Relaxed structures from a DFT study of a single Cu adatom on Cu(100) with Pb in a quarter of its top layer

They can include metastable forms and reference structures, such as a clean host or a free molecule. Learned potentials proposed many of the starting structures, and made any amorphous part.

A clean slab (Cu76Pb4), relaxed in r2SCAN+rVV10 with the first 32 atoms held:
80
Lattice="10.0709 0 0 0 10.0709 0 0 0 22.6" pbc="T T F"
Cu 0 0 2
Cu 2.518 0 2
Cu 5.035 0 2
Cu 7.553 0 2
Cu 0 2.518 2
Cu 2.518 2.518 2
Cu 5.035 2.518 2
Cu 7.553 2.518 2
Cu 0 5.035 2
Cu 2.518 5.035 2
Cu 5.035 5.035 2
Cu 7.553 5.035 2
Cu 0 7.553 2
Cu 2.518 7.553 2
Cu 5.035 7.553 2
Cu 7.553 7.553 2
Cu 1.259 1.259 3.78
Cu 3.776 1.259 3.78
Cu 6.294 1.259 3.78
Cu 8.812 1.259 3.78
Cu 1.259 3.776 3.78
Cu 3.776 3.776 3.78
Cu 6.294 3.776 3.78
Cu 8.812 3.776 3.78
Cu 1.259 6.294 3.78
Cu 3.776 6.294 3.78
Cu 6.294 6.294 3.78
Cu 8.812 6.294 3.78
Cu 1.259 8.812 3.78
Cu 3.776 8.812 3.78
Cu 6.294 8.812 3.78
Cu 8.812 8.812 3.78
Cu 0 0 5.569
Cu 2.518 0 5.565
Cu 5.035 0 5.569
Cu 7.553 0 5.565
Cu 0 2.518 5.565
Cu 2.518 2.518 5.573
Cu 5.035 2.518 5.565
Cu 7.553 2.518 5.573
Cu 0 5.035 5.569
Cu 2.518 5.035 5.565
Cu 5.035 5.035 5.569
Cu 7.553 5.035 5.565
Cu 0 7.553 5.565
Cu 2.518 7.553 5.573
Cu 5.035 7.553 5.565
Cu 7.553 7.553 5.573
Cu 1.25 1.25 7.349
Cu 3.785 1.25 7.349
Cu 6.286 1.25 7.349
Cu 8.82 1.25 7.349
Cu 1.25 3.785 7.349
Cu 3.785 3.785 7.349
Cu 6.286 3.785 7.349
Cu 8.82 3.785 7.349
Cu 1.25 6.286 7.349
Cu 3.785 6.286 7.349
Cu 6.286 6.286 7.349
Cu 8.82 6.286 7.349
Cu 1.25 8.82 7.349
Cu 3.785 8.82 7.349
Cu 6.286 8.82 7.349
Cu 8.82 8.82 7.349
Cu 2.518 0 9.071
Cu 7.553 0 9.071
Cu 0 2.518 9.071
Cu 2.518 2.518 9.091
Cu 5.035 2.518 9.071
Cu 7.553 2.518 9.091
Cu 2.518 5.035 9.071
Cu 7.553 5.035 9.071
Cu 0 7.553 9.071
Cu 2.518 7.553 9.091
Cu 5.035 7.553 9.071
Cu 7.553 7.553 9.091
Pb 0 0 9.984
Pb 5.035 0 9.984
Pb 0 5.035 9.984
Pb 5.035 5.035 9.984

A clean slab (Cu76Pb4), relaxed in PBEsol with the first 32 atoms held:
80
Lattice="10.08 0 0 0 10.08 0 0 0 22.6203" pbc="T T F"
Cu 0 0 2.002
Cu 2.52 0 2.002
Cu 5.04 0 2.002
Cu 7.56 0 2.002
Cu 0 2.52 2.002
Cu 2.52 2.52 2.002
Cu 5.04 2.52 2.002
Cu 7.56 2.52 2.002
Cu 0 5.04 2.002
Cu 2.52 5.04 2.002
Cu 5.04 5.04 2.002
Cu 7.56 5.04 2.002
Cu 0 7.56 2.002
Cu 2.52 7.56 2.002
Cu 5.04 7.56 2.002
Cu 7.56 7.56 2.002
Cu 1.26 1.26 3.784
Cu 3.78 1.26 3.784
Cu 6.3 1.26 3.784
Cu 8.82 1.26 3.784
Cu 1.26 3.78 3.784
Cu 3.78 3.78 3.784
Cu 6.3 3.78 3.784
Cu 8.82 3.78 3.784
Cu 1.26 6.3 3.784
Cu 3.78 6.3 3.784
Cu 6.3 6.3 3.784
Cu 8.82 6.3 3.784
Cu 1.26 8.82 3.784
Cu 3.78 8.82 3.784
Cu 6.3 8.82 3.784
Cu 8.82 8.82 3.784
Cu 0 0 5.573
Cu 2.52 0 5.567
Cu 5.04 0 5.573
Cu 7.56 0 5.567
Cu 0 2.52 5.567
Cu 2.52 2.52 5.575
Cu 5.04 2.52 5.567
Cu 7.56 2.52 5.575
Cu 0 5.04 5.573
Cu 2.52 5.04 5.567
Cu 5.04 5.04 5.573
Cu 7.56 5.04 5.567
Cu 0 7.56 5.567
Cu 2.52 7.56 5.575
Cu 5.04 7.56 5.567
Cu 7.56 7.56 5.575
Cu 1.252 1.252 7.351
Cu 3.788 1.252 7.351
Cu 6.292 1.252 7.351
Cu 8.828 1.252 7.351
Cu 1.252 3.788 7.351
Cu 3.788 3.788 7.351
Cu 6.292 3.788 7.351
Cu 8.828 3.788 7.351
Cu 1.252 6.292 7.351
Cu 3.788 6.292 7.351
Cu 6.292 6.292 7.351
Cu 8.828 6.292 7.351
Cu 1.252 8.828 7.351
Cu 3.788 8.828 7.351
Cu 6.292 8.828 7.351
Cu 8.828 8.828 7.351
Cu 2.52 0 9.072
Cu 7.56 0 9.072
Cu 0 2.52 9.072
Cu 2.52 2.52 9.091
Cu 5.04 2.52 9.072
Cu 7.56 2.52 9.091
Cu 2.52 5.04 9.072
Cu 7.56 5.04 9.072
Cu 0 7.56 9.072
Cu 2.52 7.56 9.091
Cu 5.04 7.56 9.072
Cu 7.56 7.56 9.091
Pb 0 0 9.967
Pb 5.04 0 9.967
Pb 0 5.04 9.967
Pb 5.04 5.04 9.967

A clean slab (Cu76Pb4), relaxed in RPBE with the first 32 atoms held:
80
Lattice="10.3891 0 0 0 10.3891 0 0 0 23.3142" pbc="T T F"
Cu 0 0 2.063
Cu 2.597 0 2.063
Cu 5.194 0 2.063
Cu 7.792 0 2.063
Cu 0 2.597 2.063
Cu 2.597 2.597 2.063
Cu 5.194 2.597 2.063
Cu 7.792 2.597 2.063
Cu 0 5.194 2.063
Cu 2.597 5.194 2.063
Cu 5.194 5.194 2.063
Cu 7.792 5.194 2.063
Cu 0 7.792 2.063
Cu 2.597 7.792 2.063
Cu 5.194 7.792 2.063
Cu 7.792 7.792 2.063
Cu 1.299 1.299 3.9
Cu 3.896 1.299 3.9
Cu 6.493 1.299 3.9
Cu 9.09 1.299 3.9
Cu 1.299 3.896 3.9
Cu 3.896 3.896 3.9
Cu 6.493 3.896 3.9
Cu 9.09 3.896 3.9
Cu 1.299 6.493 3.9
Cu 3.896 6.493 3.9
Cu 6.493 6.493 3.9
Cu 9.09 6.493 3.9
Cu 1.299 9.09 3.9
Cu 3.896 9.09 3.9
Cu 6.493 9.09 3.9
Cu 9.09 9.09 3.9
Cu 0 0 5.744
Cu 2.597 0 5.736
Cu 5.194 0 5.744
Cu 7.792 0 5.736
Cu 0 2.597 5.736
Cu 2.597 2.597 5.747
Cu 5.194 2.597 5.736
Cu 7.792 2.597 5.747
Cu 0 5.194 5.744
Cu 2.597 5.194 5.736
Cu 5.194 5.194 5.744
Cu 7.792 5.194 5.736
Cu 0 7.792 5.736
Cu 2.597 7.792 5.747
Cu 5.194 7.792 5.736
Cu 7.792 7.792 5.747
Cu 1.289 1.289 7.575
Cu 3.906 1.289 7.575
Cu 6.484 1.289 7.575
Cu 9.1 1.289 7.575
Cu 1.289 3.906 7.575
Cu 3.906 3.906 7.575
Cu 6.484 3.906 7.575
Cu 9.1 3.906 7.575
Cu 1.289 6.484 7.575
Cu 3.906 6.484 7.575
Cu 6.484 6.484 7.575
Cu 9.1 6.484 7.575
Cu 1.289 9.1 7.575
Cu 3.906 9.1 7.575
Cu 6.484 9.1 7.575
Cu 9.1 9.1 7.575
Cu 2.597 0 9.338
Cu 7.792 0 9.338
Cu 0 2.597 9.338
Cu 5.194 2.597 9.338
Cu 2.597 5.194 9.338
Cu 7.792 5.194 9.338
Cu 0 7.792 9.338
Cu 5.194 7.792 9.338
Cu 2.597 2.597 9.361
Cu 7.792 2.597 9.361
Cu 2.597 7.792 9.361
Cu 7.792 7.792 9.361
Pb 0 0 10.295
Pb 5.194 0 10.295
Pb 0 5.194 10.295
Pb 5.194 5.194 10.295
